Relaxed structures: Fm-3m TiN(100) on Pm-3n Mo3Ge(100)

5 cells of TiN(100) on 2 of Mo3Ge(100), with [031] along [011]; the film is strained by +4.2% and +4.2% in the plane and −1.5% along its normal. The learned potential PET-MAD placed the film on the substrate, for up to three pairs of terminations. DFT then relaxed up to 6 Å on each side of the interface, with the rest of the substrate held and the rest of the film rigid, and the same atoms of each slab alone.

The interface (10 Ge, 30 Mo, 30 N and 30 Ti atoms), relaxed in r2SCAN+rVV10:
100
Lattice="4.9318 4.9318 0 -4.9318 4.9318 0 0 0 38.4" pbc="T T F"
Ge -2.465 2.467 7.574
Ge 2.466 2.467 7.574
Mo -3.687 4.929 7.79
Mo -1.239 4.933 7.786
Mo 1.245 4.929 7.79
Mo 3.692 4.933 7.786
Mo 0.002 2.466 8.58
Mo 0.002 7.397 8.58
Mo -2.465 3.697 10.004
Mo 2.467 3.697 10.004
Mo -2.464 6.171 10.004
Mo 2.467 6.171 10.004
Ge -4.93 4.932 10.064
Ge 0.002 4.932 10.064
Mo 0 2.466 11.138
Mo 0 7.398 11.138
Ge -2.466 2.466 12.421
Ge 2.466 2.466 12.421
Mo -3.699 4.932 12.421
Mo -1.233 4.932 12.421
Mo 1.233 4.932 12.421
Mo 3.699 4.932 12.421
Mo 0 7.386 13.636
Mo -0.001 2.481 13.661
Mo -2.495 3.67 14.845
Ge 4.903 4.935 14.849
Mo 2.444 3.685 14.863
Mo -2.492 6.19 14.856
Mo 2.442 6.194 14.889
Ge -0.069 4.932 14.958
Mo 0.03 2.495 16.131
Mo 0.028 7.392 16.082
Mo -3.457 4.917 17.148
Mo 3.736 4.961 17.217
Mo 1.129 5.007 17.321
Ge 2.498 2.562 17.386
Ge -2.426 2.462 17.468
Mo -1.195 5.284 18.403
Mo 0.326 1.721 18.589
Mo -0.064 7.842 18.558
N -1.314 5.201 20.434
N 0.654 1.339 20.535
Ti -3.221 4.106 20.499
N 1.692 4.246 20.542
Ti 3.529 5.268 20.53
Ti -2.336 7.293 20.514
N -0.302 8.149 20.518
Ti -0.356 3.303 20.592
Ti 0.799 6.105 20.576
N 2.636 7.177 20.572
Ti 0.679 1.263 22.548
Ti -1.337 5.228 22.529
Ti -0.307 8.185 22.546
N -0.32 3.255 22.599
N -3.284 4.232 22.552
Ti 1.661 4.219 22.626
N 3.642 5.214 22.565
N 0.663 6.197 22.58
N -2.285 7.191 22.552
Ti 2.655 7.192 22.628
N -1.309 5.221 24.645
N 0.67 1.27 24.658
Ti -0.313 3.251 24.662
Ti -3.268 4.221 24.653
N 1.657 4.231 24.683
Ti 3.62 5.224 24.653
Ti 0.668 6.186 24.653
Ti -2.296 7.195 24.65
N 2.639 7.191 24.684
N -0.319 8.176 24.657
Ti 0.665 1.272 26.744
N -0.317 3.243 26.725
N -3.276 4.229 26.725
Ti 1.651 4.231 26.744
Ti -1.308 5.218 26.744
N 3.628 5.216 26.725
N 0.669 6.202 26.725
N -2.29 7.189 26.725
Ti 2.638 7.19 26.744
Ti -0.321 8.177 26.744
N 0.669 1.27 28.823
Ti -0.319 3.243 28.803
Ti -3.278 4.23 28.803
N 1.655 4.229 28.823
N -1.304 5.215 28.823
Ti 3.626 5.216 28.803
Ti 0.667 6.202 28.803
Ti -2.292 7.189 28.803
N 2.642 7.188 28.823
N -0.317 8.175 28.823
Ti 0.669 1.27 30.765
Ti 1.655 4.229 30.765
Ti -1.304 5.215 30.765
Ti 2.641 7.188 30.765
Ti -0.318 8.175 30.765
N -0.316 3.244 30.911
N -3.275 4.231 30.911
N 3.629 5.217 30.911
N 0.67 6.203 30.911
N -2.289 7.19 30.911

The strained slab of Fm-3m TiN(100) alone (30 N and 30 Ti atoms), relaxed in r2SCAN+rVV10:
60
Lattice="4.9318 4.9318 0 -4.9318 4.9318 0 0 0 24" pbc="T T F"
N 0.625 1.271 6.78
N 1.611 4.23 6.78
N -1.348 5.217 6.78
N 2.597 7.189 6.78
N -0.362 8.176 6.78
Ti -0.362 3.244 6.925
Ti -3.321 4.23 6.925
Ti 3.583 5.216 6.925
Ti 0.624 6.203 6.925
Ti -2.335 7.189 6.925
Ti 0.624 1.271 8.904
N -0.362 3.244 8.866
N -3.321 4.23 8.866
Ti 1.611 4.23 8.904
Ti -1.348 5.217 8.904
N 3.583 5.217 8.866
N 0.624 6.203 8.866
N -2.335 7.189 8.866
Ti 2.597 7.189 8.904
Ti -0.362 8.176 8.904
Ti -0.362 3.244 10.95
Ti -3.321 4.231 10.95
Ti 3.583 5.217 10.95
Ti 0.624 6.203 10.95
Ti -2.335 7.19 10.95
N 0.624 1.271 10.982
N 1.611 4.23 10.982
N -1.348 5.217 10.982
N 2.597 7.189 10.982
N -0.362 8.176 10.982
Ti 0.623 1.273 13.048
N -0.36 3.244 13.028
N -3.319 4.23 13.028
Ti 1.609 4.232 13.048
Ti -1.35 5.218 13.048
N 3.586 5.216 13.028
N 0.627 6.203 13.028
N -2.332 7.189 13.028
Ti 2.595 7.191 13.048
Ti -0.364 8.177 13.048
N 0.626 1.271 15.127
Ti -0.361 3.244 15.107
Ti -3.321 4.23 15.107
N 1.613 4.23 15.127
N -1.346 5.216 15.127
Ti 3.584 5.217 15.107
Ti 0.625 6.203 15.107
Ti -2.334 7.189 15.107
N 2.599 7.189 15.127
N -0.36 8.175 15.127
Ti 0.626 1.271 17.069
Ti 1.613 4.23 17.069
Ti -1.347 5.216 17.069
Ti 2.599 7.189 17.069
Ti -0.36 8.175 17.069
N -0.358 3.245 17.215
N -3.318 4.231 17.215
N 3.587 5.218 17.215
N 0.628 6.204 17.215
N -2.331 7.19 17.215

The interface (10 Ge, 30 Mo, 30 N and 30 Ti atoms), relaxed in r2SCAN+rVV10:
100
Lattice="4.9318 4.9318 0 -4.9318 4.9318 0 0 0 38.4" pbc="T T F"
Mo 0.003 2.466 7.395
Mo 0.004 7.398 7.395
Ge -0.004 4.934 8.109
Ge 4.928 4.934 8.109
Mo -2.468 3.707 8.579
Mo 2.464 3.707 8.579
Mo -2.466 6.156 8.583
Mo 2.466 6.156 8.583
Mo 0.001 2.467 9.704
Mo 0.002 7.398 9.704
Mo -3.723 4.933 10.896
Mo -1.208 4.932 10.894
Mo 1.209 4.933 10.896
Mo 3.724 4.932 10.894
Ge -2.463 2.468 10.968
Ge -2.463 7.4 10.968
Mo 0.002 2.465 12.18
Mo 0.002 7.396 12.18
Ge 0 0 13.386
Mo -2.466 3.699 13.386
Mo 2.466 3.699 13.386
Ge 0 4.932 13.386
Mo -2.466 6.165 13.386
Mo 2.466 6.165 13.386
Mo 0.036 2.472 14.7
Mo -0.036 7.393 14.7
Ge -2.466 2.473 15.718
Mo -3.689 4.949 15.75
Mo 3.69 4.919 15.746
Mo -1.221 4.935 15.835
Mo 1.22 4.934 15.834
Ge 2.466 2.469 15.945
Mo 0.078 2.557 17.313
Mo -0.077 7.317 17.314
Ge 0.003 0.006 18.011
Mo -2.558 3.657 18.009
Mo 2.554 6.202 17.988
Ge -0.004 4.938 18.369
Mo 2.645 3.75 18.527
Mo -2.641 6.13 18.529
Ti 0.009 0.027 20.622
N -0.957 1.997 20.648
Ti 0.877 2.963 20.631
N 2.931 3.936 20.576
N -2.915 5.969 20.577
Ti 1.941 6 20.64
Ti -0.86 6.947 20.627
N 0.979 7.92 20.642
Ti -1.917 3.927 20.65
N 0.01 4.958 20.66
Ti 2.976 3.951 22.621
Ti -2.959 5.967 22.625
N 0.009 0.025 22.66
Ti -1.007 1.964 22.705
N 1.003 2.978 22.666
N -1.975 3.973 22.682
Ti 0.015 4.96 22.71
N 1.996 5.944 22.677
N -0.983 6.938 22.665
Ti 1.024 7.949 22.703
N 2.967 3.972 24.747
N -2.948 5.945 24.748
Ti 0.008 0.026 24.756
N -0.967 2.001 24.779
Ti 0.998 2.991 24.757
Ti -1.961 3.969 24.767
N 0.011 4.96 24.779
Ti 1.983 5.951 24.767
Ti -0.975 6.926 24.757
N 0.987 7.918 24.779
N 0.013 0.027 26.828
Ti -0.978 2.001 26.848
N 0.999 2.986 26.828
N -1.96 3.972 26.828
Ti 2.967 3.974 26.848
Ti 0.008 4.96 26.848
Ti -2.951 5.947 26.848
N 1.985 5.945 26.828
N -0.974 6.931 26.828
Ti 0.995 7.919 26.848
Ti 0.011 0.027 28.907
N -0.974 1.999 28.926
Ti 0.997 2.986 28.907
Ti -1.962 3.973 28.907
N 2.971 3.972 28.926
N 0.012 4.958 28.926
N -2.947 5.945 28.926
Ti 1.983 5.945 28.907
Ti -0.976 6.932 28.907
N 0.999 7.917 28.926
Ti -0.974 1.999 30.869
Ti 2.971 3.972 30.869
Ti 0.012 4.958 30.869
Ti -2.947 5.945 30.869
Ti 0.998 7.917 30.869
N 0.014 0.028 31.015
N 1 2.987 31.015
N -1.959 3.973 31.015
N 1.986 5.946 31.015
N -0.973 6.933 31.015
